Relaxed crystal structures

CsKRuO4 (P-3m1), relaxed in r2SCAN:
{"group": "P-3m1", "cell": {"a": 6.285, "c": 8.263}, "sites": [["K", "1a", 0, 0, 0], ["Cs", "2d", "1/3", "2/3", 0.3517], ["K", "1b", 0, 0, 0.5], ["Ru", "2d", "1/3", "2/3", 0.8013], ["O", "2d", "1/3", "2/3", 0.0121], ["O", "6i", 0.1819, 0.8181, 0.7189]]}

Cs2RbKRu2O8 (P-3m1), relaxed in r2SCAN:
{"group": "P-3m1", "cell": {"a": 6.357, "c": 8.37}, "sites": [["K", "1a", 0, 0, 0], ["Cs", "2d", "1/3", "2/3", 0.3491], ["Rb", "1b", 0, 0, 0.5], ["Ru", "2d", "1/3", "2/3", 0.8079], ["O", "2d", "1/3", "2/3", 0.0161], ["O", "6i", 0.1836, 0.8164, 0.7267]]}

CsKRuO4 (C2), relaxed in r2SCAN:
{"group": "C2", "cell": {"a": 10.99, "b": 6.282, "c": 8.217, "beta": 90.55}, "sites": [["Cs", "4c", 0.1696, 0, 0.1615], ["K", "2a", 0, 0.5124, 0], ["K", "2b", 0, 0.4606, 0.5], ["Ru", "4c", 0.1638, 0.0066, 0.7023], ["O", "4c", 0.0856, 0.7649, 0.7428], ["O", "4c", 0.0895, 0.2075, 0.8194], ["O", "4c", 0.162, 0.097, 0.5008], ["O", "4c", 0.1866, 0.4951, 0.2133]]}
